Relaxed surfaces of BCu4Au6Pd6 (Im-3m)

Miller indices refer to the conventional cell with roughly a = 7.9 Å. A slab's termination, or an adsorbate's site, needn't be the most stable one. Unless it was free, the lattice is the bulk crystal's, which may come from another functional.

A (111) slab (24 Au, 4 B, 16 Cu and 24 Pd atoms), relaxed in r2SCAN with the first 34 atoms held:
68
Lattice="11.2572 0 0 5.6286 9.749 0 0 0 22.3507" pbc="T T F"
B 0 0 6.089
Pd 5.629 1.552 7.049
Pd 11.257 1.677 7.044
Pd 4.158 4.099 7.049
Pd 7.099 4.099 7.049
Au 9.838 4.085 7.006
Au 12.677 4.085 7.006
Au 8.456 6.477 7.006
Au 14.058 6.477 7.006
Pd 7.081 8.911 7.044
Au 9.876 8.936 7.006
Au 12.638 8.936 7.006
Pd 15.434 8.911 7.044
Cu 2.827 1.632 7.185
Cu 8.43 1.632 7.185
Cu 5.629 6.484 7.185
Cu 11.257 6.499 7.18
B 5.629 3.25 8.188
Cu 0 0 9.337
Au 2.814 0 9.337
Cu 5.629 0 9.337
Au 8.443 0 9.337
Au 1.407 2.437 9.337
Au 9.85 2.437 9.337
Pd 11.257 4.835 9.309
Cu 2.814 4.874 9.337
Cu 8.443 4.874 9.337
Au 4.221 7.312 9.337
Au 7.036 7.312 9.337
Pd 9.815 7.332 9.309
Pd 12.699 7.332 9.309
Pd 4.187 2.417 9.365
Pd 7.07 2.417 9.365
Pd 5.629 4.914 9.365
B 11.257 6.499 10.486
Pd 1.428 0.824 11.593
Au 4.226 0.808 11.619
Au 7.031 0.808 11.619
Pd 9.83 0.824 11.593
Au 2.812 3.256 11.619
Au 8.445 3.256 11.619
Cu 11.257 3.252 11.647
Au 4.215 5.686 11.619
Au 7.042 5.686 11.619
Pd 5.629 8.101 11.593
Cu 8.445 8.123 11.647
Cu 14.07 8.123 11.647
Cu 5.629 3.25 11.666
Pd 9.816 5.667 11.661
Pd 12.699 5.667 11.661
Pd 11.257 8.164 11.661
B 0 0 12.833
Cu 2.841 1.64 13.768
Cu 8.417 1.64 13.768
Cu 5.629 6.469 13.768
Cu 11.257 6.499 13.785
Pd 5.629 1.651 13.855
Pd 11.257 1.712 13.919
Pd 4.244 4.049 13.855
Pd 7.013 4.049 13.855
Pd 7.111 8.893 13.919
Pd 15.403 8.893 13.919
Au 9.851 4.058 13.964
Au 12.663 4.058 13.964
Au 8.439 6.502 13.964
Au 14.075 6.502 13.964
Au 9.846 8.938 13.964
Au 12.669 8.938 13.964

A (111) slab with H2O added as an adsorbate (24 Au, 4 B, 16 Cu, 2 H, 1 O and 24 Pd atoms), relaxed in r2SCAN with the first 34 atoms held:
71
Lattice="11.2572 0 0 5.6286 9.749 0 0 0 22.3507" pbc="T T F"
Pd 11.257 1.711 5.93
Au 9.852 4.058 5.882
Au 12.662 4.058 5.882
Au 8.441 6.503 5.882
Au 14.074 6.503 5.882
Pd 7.11 8.894 5.93
Au 9.846 8.936 5.882
Au 12.669 8.936 5.882
Pd 15.404 8.894 5.93
Pd 5.629 1.654 5.989
Pd 4.247 4.048 5.989
Pd 7.011 4.048 5.989
Cu 2.841 1.64 6.063
Cu 8.416 1.64 6.063
Cu 5.629 6.469 6.063
Cu 11.257 6.499 6.063
B 0 0 7.024
Pd 1.442 0.832 8.244
Au 4.221 0.812 8.216
Au 7.036 0.812 8.216
Pd 9.815 0.832 8.244
Au 2.814 3.25 8.216
Cu 5.629 3.25 8.216
Au 8.443 3.25 8.216
Cu 11.257 3.25 8.216
Au 4.221 5.687 8.216
Au 7.036 5.687 8.216
Pd 9.815 5.667 8.188
Pd 12.699 5.667 8.188
Pd 5.629 8.084 8.244
Cu 8.443 8.124 8.216
Cu 14.071 8.124 8.216
Pd 11.257 8.164 8.188
B 11.257 6.499 9.365
Cu 0 0 10.518
Pd 4.198 2.425 10.474
Pd 7.059 2.425 10.474
Au 9.855 2.443 10.497
Au 12.659 2.443 10.497
Cu 2.814 4.875 10.513
Pd 5.629 4.903 10.475
Cu 8.443 4.875 10.513
Au 7.043 7.314 10.497
Au 15.471 7.314 10.497
Au 8.445 9.743 10.497
Cu 11.257 9.748 10.517
Au 14.069 9.743 10.497
Pd 11.257 4.846 10.563
Pd 9.827 7.324 10.567
Pd 12.687 7.324 10.567
B 5.629 3.25 11.707
Cu 2.827 1.634 12.652
Cu 8.43 1.634 12.652
Cu 5.629 6.485 12.652
Pd 5.629 1.544 12.797
Pd 11.257 1.681 12.801
Pd 4.151 4.103 12.799
Pd 7.106 4.103 12.799
Au 9.824 4.067 12.839
Au 12.69 4.067 12.839
Au 8.432 6.477 12.843
Cu 11.257 6.525 12.812
Au 14.082 6.477 12.843
Pd 7.08 8.912 12.8
Pd 15.434 8.912 12.8
Au 9.864 8.956 12.839
Au 12.651 8.956 12.839
B 11.257 0.003 13.749
O 11.257 6.424 14.996
H 10.489 5.877 15.207
H 12.025 5.877 15.207

A (111) slab with H2O added as an adsorbate (24 Au, 4 B, 16 Cu, 2 H, 1 O and 24 Pd atoms), relaxed in r2SCAN with the first 34 atoms held:
71
Lattice="11.2572 0 0 5.6286 9.749 0 0 0 22.3507" pbc="T T F"
B 0 0 6.089
Pd 5.629 1.552 7.049
Pd 11.257 1.677 7.044
Pd 4.158 4.099 7.049
Pd 7.099 4.099 7.049
Au 9.838 4.085 7.006
Au 12.677 4.085 7.006
Au 8.456 6.477 7.006
Au 14.058 6.477 7.006
Pd 7.081 8.911 7.044
Au 9.876 8.936 7.006
Au 12.638 8.936 7.006
Pd 15.434 8.911 7.044
Cu 2.827 1.632 7.185
Cu 8.43 1.632 7.185
Cu 5.629 6.484 7.185
Cu 11.257 6.499 7.18
B 5.629 3.25 8.188
Cu 0 0 9.337
Au 2.814 0 9.337
Cu 5.629 0 9.337
Au 8.443 0 9.337
Au 1.407 2.437 9.337
Au 9.85 2.437 9.337
Pd 11.257 4.835 9.309
Cu 2.814 4.874 9.337
Cu 8.443 4.874 9.337
Au 4.221 7.312 9.337
Au 7.036 7.312 9.337
Pd 9.815 7.332 9.309
Pd 12.699 7.332 9.309
Pd 4.187 2.417 9.365
Pd 7.07 2.417 9.365
Pd 5.629 4.914 9.365
B 11.257 6.499 10.495
Pd 1.43 0.826 11.594
Au 4.229 0.806 11.615
Au 7.028 0.807 11.615
Pd 9.827 0.826 11.594
Au 2.813 3.259 11.615
Au 8.444 3.26 11.614
Cu 11.258 3.254 11.65
Au 4.213 5.682 11.615
Au 7.045 5.682 11.615
Pd 5.628 8.098 11.594
Cu 8.447 8.122 11.65
Cu 5.628 3.249 11.666
Pd 9.827 5.674 11.686
Pd 12.686 5.674 11.687
Pd 11.257 8.149 11.687
Cu 14.067 8.122 11.653
B 0 0 12.833
Cu 2.84 1.639 13.768
Cu 8.416 1.64 13.767
Pd 5.627 1.651 13.85
Pd 4.245 4.047 13.849
Pd 7.013 4.048 13.849
Cu 5.629 6.469 13.767
Pd 11.257 1.709 13.919
Cu 11.286 6.514 13.918
Pd 7.108 8.894 13.919
Pd 15.406 8.896 13.918
Au 9.838 4.032 13.958
Au 12.675 4.034 13.96
Au 8.412 6.503 13.958
Au 14.103 6.501 13.955
Au 9.831 8.96 13.96
Au 12.681 8.961 13.956
O 11.181 6.457 16.092
H 11.011 5.525 16.286
H 10.353 6.913 16.292

A (111) slab with H2O added as an adsorbate (24 Au, 4 B, 16 Cu, 2 H, 1 O and 24 Pd atoms), relaxed in r2SCAN with the first 34 atoms held:
71
Lattice="11.2572 0 0 5.6286 9.749 0 0 0 22.3507" pbc="T T F"
Pd 11.257 1.711 5.93
Au 9.852 4.058 5.882
Au 12.662 4.058 5.882
Au 8.441 6.503 5.882
Au 14.074 6.503 5.882
Pd 7.11 8.894 5.93
Au 9.846 8.936 5.882
Au 12.669 8.936 5.882
Pd 15.404 8.894 5.93
Pd 5.629 1.654 5.989
Pd 4.247 4.048 5.989
Pd 7.011 4.048 5.989
Cu 2.841 1.64 6.063
Cu 8.416 1.64 6.063
Cu 5.629 6.469 6.063
Cu 11.257 6.499 6.063
B 0 0 7.024
Pd 1.442 0.832 8.244
Au 4.221 0.812 8.216
Au 7.036 0.812 8.216
Pd 9.815 0.832 8.244
Au 2.814 3.25 8.216
Cu 5.629 3.25 8.216
Au 8.443 3.25 8.216
Cu 11.257 3.25 8.216
Au 4.221 5.687 8.216
Au 7.036 5.687 8.216
Pd 9.815 5.667 8.188
Pd 12.699 5.667 8.188
Pd 5.629 8.084 8.244
Cu 8.443 8.124 8.216
Cu 14.071 8.124 8.216
Pd 11.257 8.164 8.188
B 11.257 6.499 9.365
Pd 4.199 2.422 10.482
Pd 7.058 2.424 10.481
Au 9.851 2.446 10.501
Au 12.666 2.452 10.497
Pd 11.254 4.838 10.55
Pd 5.63 4.901 10.482
Cu 8.445 4.877 10.519
Cu 14.067 4.877 10.521
Au 7.039 7.313 10.508
Pd 9.814 7.333 10.544
Pd 12.694 7.332 10.55
Au 15.467 7.303 10.497
Cu 5.632 9.747 10.512
Au 8.443 9.745 10.508
Cu 11.255 9.746 10.519
Au 14.064 9.743 10.5
B 5.628 3.25 11.723
Cu 2.807 1.626 12.66
Cu 8.45 1.621 12.657
Cu 5.624 6.504 12.66
Cu 11.255 6.5 12.689
Pd 5.629 1.529 12.793
Pd 11.263 1.646 12.791
Pd 4.137 4.11 12.792
Pd 7.119 4.109 12.793
Au 8.452 6.489 12.85
Pd 7.047 8.93 12.827
Au 9.863 8.934 12.85
Pd 15.463 8.921 12.79
Au 9.846 4.07 12.86
Au 12.666 4.076 12.858
Au 14.061 6.49 12.858
Au 12.655 8.936 12.86
B 11.237 0.011 13.919
O 11.059 0.11 15.505
H 10.99 1.061 15.716
H 15.83 9.442 15.712

A (111) slab with NH3 added as an adsorbate (24 Au, 4 B, 16 Cu, 3 H, 1 N and 24 Pd atoms), relaxed in r2SCAN with the first 34 atoms held:
72
Lattice="11.2572 0 0 5.6286 9.749 0 0 0 22.3507" pbc="T T F"
Pd 11.257 1.711 5.93
Au 9.852 4.058 5.882
Au 12.662 4.058 5.882
Au 8.441 6.503 5.882
Au 14.074 6.503 5.882
Pd 7.11 8.894 5.93
Au 9.846 8.936 5.882
Au 12.669 8.936 5.882
Pd 15.404 8.894 5.93
Pd 5.629 1.654 5.989
Pd 4.247 4.048 5.989
Pd 7.011 4.048 5.989
Cu 2.841 1.64 6.063
Cu 8.416 1.64 6.063
Cu 5.629 6.469 6.063
Cu 11.257 6.499 6.063
B 0 0 7.024
Pd 1.442 0.832 8.244
Au 4.221 0.812 8.216
Au 7.036 0.812 8.216
Pd 9.815 0.832 8.244
Au 2.814 3.25 8.216
Cu 5.629 3.25 8.216
Au 8.443 3.25 8.216
Cu 11.257 3.25 8.216
Au 4.221 5.687 8.216
Au 7.036 5.687 8.216
Pd 9.815 5.667 8.188
Pd 12.699 5.667 8.188
Pd 5.629 8.084 8.244
Cu 8.443 8.124 8.216
Cu 14.071 8.124 8.216
Pd 11.257 8.164 8.188
B 11.257 6.499 9.365
Cu 0 0 10.515
Pd 4.198 2.424 10.482
Pd 7.059 2.424 10.482
Au 9.851 2.447 10.503
Au 12.664 2.447 10.503
Pd 11.257 4.837 10.55
Pd 5.629 4.901 10.482
Cu 8.448 4.878 10.519
Cu 14.066 4.878 10.519
Au 7.045 7.307 10.503
Pd 9.818 7.33 10.55
Pd 12.697 7.33 10.55
Au 15.47 7.307 10.503
Au 8.451 9.743 10.503
Cu 11.257 9.743 10.519
Au 14.063 9.743 10.503
B 5.629 3.25 11.725
Cu 2.805 1.619 12.66
Cu 8.452 1.619 12.66
Cu 5.629 6.51 12.66
Cu 11.257 6.499 12.689
Pd 5.629 1.525 12.789
Pd 11.257 1.634 12.803
Pd 4.135 4.112 12.789
Pd 7.122 4.112 12.789
Pd 7.043 8.932 12.803
Pd 15.471 8.932 12.803
Au 9.847 4.071 12.859
Au 12.667 4.071 12.859
Au 8.449 6.493 12.859
Au 14.065 6.493 12.859
Au 9.859 8.935 12.859
Au 12.655 8.935 12.859
B 0 0 13.96
N 0 0 15.554
H 0.83 0.479 15.903
H 10.427 0.479 15.903
H 5.629 8.791 15.903

A (111) slab with NH3 added as an adsorbate (24 Au, 4 B, 16 Cu, 3 H, 1 N and 24 Pd atoms), relaxed in r2SCAN with the first 34 atoms held:
72
Lattice="11.2572 0 0 5.6286 9.749 0 0 0 22.3507" pbc="T T F"
B 0 0 6.089
Pd 5.629 1.552 7.049
Pd 11.257 1.677 7.044
Pd 4.158 4.099 7.049
Pd 7.099 4.099 7.049
Au 9.838 4.085 7.006
Au 12.677 4.085 7.006
Au 8.456 6.477 7.006
Au 14.058 6.477 7.006
Pd 7.081 8.911 7.044
Au 9.876 8.936 7.006
Au 12.638 8.936 7.006
Pd 15.434 8.911 7.044
Cu 2.827 1.632 7.185
Cu 8.43 1.632 7.185
Cu 5.629 6.484 7.185
Cu 11.257 6.499 7.18
B 5.629 3.25 8.188
Cu 0 0 9.337
Au 2.814 0 9.337
Cu 5.629 0 9.337
Au 8.443 0 9.337
Au 1.407 2.437 9.337
Au 9.85 2.437 9.337
Pd 11.257 4.835 9.309
Cu 2.814 4.874 9.337
Cu 8.443 4.874 9.337
Au 4.221 7.312 9.337
Au 7.036 7.312 9.337
Pd 9.815 7.332 9.309
Pd 12.699 7.332 9.309
Pd 4.187 2.417 9.365
Pd 7.07 2.417 9.365
Pd 5.629 4.914 9.365
B 11.258 6.499 10.49
Pd 1.428 0.833 11.592
Au 4.228 0.791 11.616
Au 7.034 0.807 11.618
Pd 9.828 0.825 11.596
Cu 11.27 3.248 11.643
Au 8.446 3.254 11.618
Au 7.057 5.692 11.616
Pd 12.719 5.656 11.637
Pd 5.621 8.096 11.592
Cu 8.454 8.117 11.647
Cu 14.079 8.114 11.643
Au 2.854 3.252 11.656
Cu 5.623 3.253 11.671
Au 4.239 5.652 11.656
Pd 9.829 5.661 11.668
Pd 11.269 8.156 11.668
B 0.001 -0.001 12.835
Cu 2.823 1.604 13.763
Pd 5.627 1.647 13.838
Cu 8.415 1.641 13.771
Pd 7.016 4.053 13.838
Cu 5.65 6.502 13.763
Cu 11.258 6.499 13.792
Pd 11.259 1.714 13.912
Au 12.624 4.078 13.949
Au 14.038 6.526 13.949
Pd 7.123 8.886 13.899
Pd 15.402 8.891 13.912
Au 9.828 4.044 13.97
Pd 4.221 4.062 13.971
Au 8.448 6.498 13.97
Au 9.854 8.933 13.97
Au 12.669 8.965 13.97
N 4.472 3.917 16.143
H 4.5 2.953 16.449
H 5.322 4.375 16.449
H 3.681 4.374 16.579
